Relaxed structures from a DFT study of cyclo[C(C(C)(CH2))CHCHCCHCH] adsorbed on Ru(10-11)

They can include metastable forms and reference structures, such as a clean host or a free molecule. Learned potentials proposed many of the starting structures, and made any amorphous part.

A slab (C9H6Ru56), relaxed in rev-vdW-DF2 with the first 28 atoms held:
71
Lattice="9.7555 0 0 -4.8777 9.4871 0 0 0 22.5" pbc="T T F"
Ru 3.493 0 6
Ru 8.371 1.355 6
Ru 3.493 2.711 6
Ru -1.385 4.066 6
Ru 3.493 5.421 6
Ru -1.385 6.777 6
Ru 3.493 8.132 6
Ru 0.866 0 6.343
Ru 5.743 1.355 6.343
Ru 0.866 2.711 6.343
Ru 5.744 4.066 6.343
Ru 0.866 5.421 6.343
Ru 5.744 6.777 6.343
Ru 0.866 8.132 6.343
Ru 7.241 0 8.058
Ru 2.363 1.355 8.058
Ru 7.241 2.711 8.058
Ru 2.363 4.066 8.058
Ru -2.515 5.421 8.058
Ru 2.363 6.777 8.058
Ru -2.515 8.132 8.058
Ru 4.614 0 8.401
Ru -0.264 1.355 8.401
Ru 4.614 2.711 8.401
Ru -0.264 4.066 8.401
Ru 4.614 5.421 8.401
Ru -0.264 6.777 8.401
Ru 4.614 8.132 8.401
Ru 6.099 1.353 10.127
Ru 6.107 4.068 10.132
Ru 1.222 5.428 10.111
Ru 6.107 6.777 10.143
Ru 1.23 0.008 10.161
Ru 1.207 2.728 10.156
Ru 1.222 8.125 10.159
Ru 8.377 0.001 10.487
Ru 3.478 1.359 10.489
Ru 8.344 2.729 10.482
Ru 3.468 4.079 10.5
Ru -1.38 5.431 10.488
Ru 3.485 6.781 10.488
Ru -1.421 8.134 10.459
Ru 0.087 1.403 12.138
Ru 5.011 2.691 12.121
Ru 4.998 5.376 12.148
Ru 0.181 4.105 12.154
Ru 0.15 6.788 12.229
Ru 5.009 8.191 12.175
Ru 0.141 9.458 12.195
Ru 7.195 1.357 12.415
Ru 2.338 2.729 12.419
Ru 7.265 4.002 12.409
Ru 2.346 8.176 12.45
Ru 2.418 0.109 12.515
Ru -2.474 6.672 12.483
Ru 2.397 5.424 12.597
C -1.172 8.061 13.361
C 3.949 6.099 13.9
C 3.905 7.555 14.047
C 5.175 5.447 14.328
C 5.101 8.317 14.324
H 2.945 8.012 14.433
C -2.123 8.509 14.39
C 6.42 6.223 14.548
C -3.363 7.651 14.455
H 5.146 4.429 14.726
H -4.763 9.34 14.694
C 2.734 0.392 14.758
H 3.687 0.912 14.866
H -2.503 5.742 15.068
H 1.904 0.788 15.347

A slab (C9H6Ru56), relaxed in rev-vdW-DF2 with the first 28 atoms held:
71
Lattice="9.7555 0 0 -4.8777 9.4871 0 0 0 22.5" pbc="T T F"
Ru 3.493 0 6
Ru 8.371 1.355 6
Ru 3.493 2.711 6
Ru -1.385 4.066 6
Ru 3.493 5.421 6
Ru -1.385 6.777 6
Ru 3.493 8.132 6
Ru 0.866 0 6.343
Ru 5.743 1.355 6.343
Ru 0.866 2.711 6.343
Ru 5.744 4.066 6.343
Ru 0.866 5.421 6.343
Ru 5.744 6.777 6.343
Ru 0.866 8.132 6.343
Ru 7.241 0 8.058
Ru 2.363 1.355 8.058
Ru 7.241 2.711 8.058
Ru 2.363 4.066 8.058
Ru -2.515 5.421 8.058
Ru 2.363 6.777 8.058
Ru -2.515 8.132 8.058
Ru 4.614 0 8.401
Ru -0.264 1.355 8.401
Ru 4.614 2.711 8.401
Ru -0.264 4.066 8.401
Ru 4.614 5.421 8.401
Ru -0.264 6.777 8.401
Ru 4.614 8.132 8.401
Ru 6.09 1.367 10.149
Ru 1.212 2.716 10.111
Ru 6.094 4.055 10.131
Ru 1.215 5.427 10.145
Ru 6.111 6.772 10.109
Ru -3.641 9.482 10.123
Ru 1.222 8.15 10.15
Ru 8.364 0.012 10.471
Ru 3.486 1.384 10.503
Ru 8.349 2.7 10.5
Ru 3.48 4.059 10.501
Ru -1.413 5.416 10.485
Ru 3.468 6.789 10.489
Ru -1.395 8.122 10.459
Ru 0.098 4.132 12.126
Ru 5.008 5.423 12.137
Ru 0.141 6.806 12.137
Ru 0.184 9.475 12.123
Ru 0.175 1.348 12.158
Ru 5.002 8.102 12.183
Ru 4.96 2.656 12.325
Ru 7.186 4.052 12.421
Ru 2.336 5.482 12.409
Ru -2.55 6.748 12.401
Ru 2.343 2.83 12.515
Ru 2.394 8.128 12.524
Ru -2.439 9.385 12.47
Ru 7.303 1.374 12.581
C 3.93 9.384 13.378
C 3.719 2.068 13.962
C -0.5 1.001 14.246
C 3.369 0.657 14.275
C 0.937 1.33 14.368
C 1.982 0.291 14.504
C 8.112 1.874 14.552
C 1.419 2.707 14.569
C 2.821 3.041 14.581
H 4.143 0.017 14.72
H -1.436 2.897 14.889
H 0.699 3.474 14.875
H 3.152 4.024 14.925
H 7.315 1.397 15.14
H -3.145 8.879 15.072

A slab (C9H6Ru56), relaxed in rev-vdW-DF2 with the first 28 atoms held:
71
Lattice="9.7555 0 0 -4.8777 9.4871 0 0 0 22.5" pbc="T T F"
Ru 3.493 0 6
Ru 8.371 1.355 6
Ru 3.493 2.711 6
Ru -1.385 4.066 6
Ru 3.493 5.421 6
Ru -1.385 6.777 6
Ru 3.493 8.132 6
Ru 0.866 0 6.343
Ru 5.743 1.355 6.343
Ru 0.866 2.711 6.343
Ru 5.744 4.066 6.343
Ru 0.866 5.421 6.343
Ru 5.744 6.777 6.343
Ru 0.866 8.132 6.343
Ru 7.241 0 8.058
Ru 2.363 1.355 8.058
Ru 7.241 2.711 8.058
Ru 2.363 4.066 8.058
Ru -2.515 5.421 8.058
Ru 2.363 6.777 8.058
Ru -2.515 8.132 8.058
Ru 4.614 0 8.401
Ru -0.264 1.355 8.401
Ru 4.614 2.711 8.401
Ru -0.264 4.066 8.401
Ru 4.614 5.421 8.401
Ru -0.264 6.777 8.401
Ru 4.614 8.132 8.401
Ru 1.211 0.009 10.12
Ru 6.099 1.359 10.132
Ru 1.217 2.709 10.133
Ru 1.224 5.424 10.121
Ru 6.111 4.082 10.187
Ru 6.097 6.782 10.154
Ru 1.228 8.136 10.153
Ru 8.353 0.005 10.456
Ru 3.495 1.371 10.506
Ru 8.327 2.731 10.483
Ru 3.476 4.064 10.493
Ru -1.393 5.464 10.471
Ru 3.464 6.779 10.475
Ru -1.398 8.152 10.478
Ru 0.11 1.361 12.125
Ru 0.114 4.08 12.143
Ru 4.991 5.458 12.15
Ru 4.998 8.132 12.119
Ru 5.004 0.008 12.238
Ru 4.985 2.746 12.207
Ru 0.12 6.799 12.223
Ru 7.313 1.33 12.434
Ru 2.284 2.732 12.431
Ru 2.309 5.445 12.409
Ru 2.415 8.092 12.424
Ru 2.296 0.003 12.519
Ru -2.502 6.714 12.494
Ru 7.279 4.082 12.55
C -1.135 8.068 13.357
C 6.378 2.961 14.051
C 4.023 2.186 14.241
C 4.486 0.782 14.296
C 4.977 3.263 14.286
C -1.395 9.157 14.312
C 5.883 0.542 14.52
C 6.841 1.627 14.476
H 2.991 2.405 14.584
H 4.648 4.269 14.569
C -2.739 9.349 14.748
H 1.304 9.067 14.947
H 7.786 1.53 15.017
H -3.339 8.467 14.976
H 1.871 0.765 15.299

A slab (C9H6Ru56), relaxed in rev-vdW-DF2 with the first 28 atoms held:
71
Lattice="9.7555 0 0 -4.8777 9.4871 0 0 0 22.5" pbc="T T F"
Ru 3.493 0 6
Ru 8.371 1.355 6
Ru 3.493 2.711 6
Ru -1.385 4.066 6
Ru 3.493 5.421 6
Ru -1.385 6.777 6
Ru 3.493 8.132 6
Ru 0.866 0 6.343
Ru 5.743 1.355 6.343
Ru 0.866 2.711 6.343
Ru 5.744 4.066 6.343
Ru 0.866 5.421 6.343
Ru 5.744 6.777 6.343
Ru 0.866 8.132 6.343
Ru 7.241 0 8.058
Ru 2.363 1.355 8.058
Ru 7.241 2.711 8.058
Ru 2.363 4.066 8.058
Ru -2.515 5.421 8.058
Ru 2.363 6.777 8.058
Ru -2.515 8.132 8.058
Ru 4.614 0 8.401
Ru -0.264 1.355 8.401
Ru 4.614 2.711 8.401
Ru -0.264 4.066 8.401
Ru 4.614 5.421 8.401
Ru -0.264 6.777 8.401
Ru 4.614 8.132 8.401
Ru 1.212 0.003 10.112
Ru 6.101 1.363 10.146
Ru 1.2 2.716 10.126
Ru 1.217 5.43 10.147
Ru 6.103 6.779 10.143
Ru 1.225 8.134 10.147
Ru 6.108 4.074 10.191
Ru 3.499 1.36 10.483
Ru 8.326 2.732 10.485
Ru 3.489 4.068 10.494
Ru -1.394 5.454 10.479
Ru 3.47 6.778 10.468
Ru -1.382 8.132 10.474
Ru 3.466 9.481 10.462
Ru 0.126 1.356 12.124
Ru 0.102 4.064 12.142
Ru 5.001 5.454 12.146
Ru 5.015 8.139 12.112
Ru 4.991 0.012 12.191
Ru 4.956 2.725 12.179
Ru 0.157 6.776 12.238
Ru 2.279 2.722 12.379
Ru 2.368 5.377 12.415
Ru 2.448 8.111 12.407
Ru 2.303 0.04 12.457
Ru 7.328 1.287 12.519
Ru -2.511 6.747 12.507
Ru 7.238 4.093 12.559
C -1.31 8.208 13.368
C 6.603 2.835 14.098
C -0.109 8.346 14.188
C 5.377 0.203 14.341
C 4.558 1.399 14.325
C 5.151 2.71 14.301
C 0.608 7.095 14.397
C 6.827 0.406 14.556
H 3.499 1.302 14.588
C 7.401 1.727 14.596
H 4.59 3.55 14.721
H 0.004 6.269 14.784
H 1.6 7.136 14.864
H 8.413 1.877 14.978
H 2.542 9.067 14.964

A slab (C9H6Ru56), relaxed in rev-vdW-DF2 with the first 28 atoms held:
71
Lattice="9.7555 0 0 -4.8777 9.4871 0 0 0 22.5" pbc="T T F"
Ru 3.493 0 6
Ru 8.371 1.355 6
Ru 3.493 2.711 6
Ru -1.385 4.066 6
Ru 3.493 5.421 6
Ru -1.385 6.777 6
Ru 3.493 8.132 6
Ru 0.866 0 6.343
Ru 5.743 1.355 6.343
Ru 0.866 2.711 6.343
Ru 5.744 4.066 6.343
Ru 0.866 5.421 6.343
Ru 5.744 6.777 6.343
Ru 0.866 8.132 6.343
Ru 7.241 0 8.058
Ru 2.363 1.355 8.058
Ru 7.241 2.711 8.058
Ru 2.363 4.066 8.058
Ru -2.515 5.421 8.058
Ru 2.363 6.777 8.058
Ru -2.515 8.132 8.058
Ru 4.614 0 8.401
Ru -0.264 1.355 8.401
Ru 4.614 2.711 8.401
Ru -0.264 4.066 8.401
Ru 4.614 5.421 8.401
Ru -0.264 6.777 8.401
Ru 4.614 8.132 8.401
Ru 6.087 1.374 10.139
Ru 6.101 6.776 10.147
Ru 1.227 8.14 10.127
Ru -3.677 9.486 10.149
Ru 1.216 2.718 10.152
Ru 6.104 4.078 10.151
Ru 1.239 5.426 10.153
Ru 8.346 0.017 10.495
Ru 3.461 1.355 10.491
Ru 8.349 2.716 10.483
Ru 3.485 4.062 10.472
Ru -1.409 5.431 10.504
Ru 3.481 6.8 10.451
Ru -1.412 8.135 10.47
Ru 0.117 1.336 12.14
Ru 4.999 2.68 12.137
Ru 5.002 8.152 12.138
Ru 0.126 9.482 12.128
Ru 0.117 4.009 12.208
Ru 4.988 5.421 12.153
Ru 0.146 6.835 12.178
Ru 2.339 0.005 12.412
Ru 7.203 1.321 12.408
Ru 2.381 2.658 12.446
Ru 2.369 8.193 12.413
Ru 2.421 5.451 12.461
Ru -2.475 6.863 12.568
Ru 7.21 4.022 12.698
C 0.778 5.558 13.568
C 5.756 5.225 14.005
C 0.666 3.225 14.277
C 0.047 4.546 14.289
H 1.747 3.225 14.543
C -1.385 4.782 14.529
C -3.26 6.393 14.504
C 6.084 3.924 14.552
C -1.854 6.186 14.611
H 0.129 2.382 14.72
H 5.333 3.143 14.727
C 7.468 3.701 14.852
H 5.97 7.207 15.009
H -1.205 6.907 15.115
H 7.819 2.744 15.244
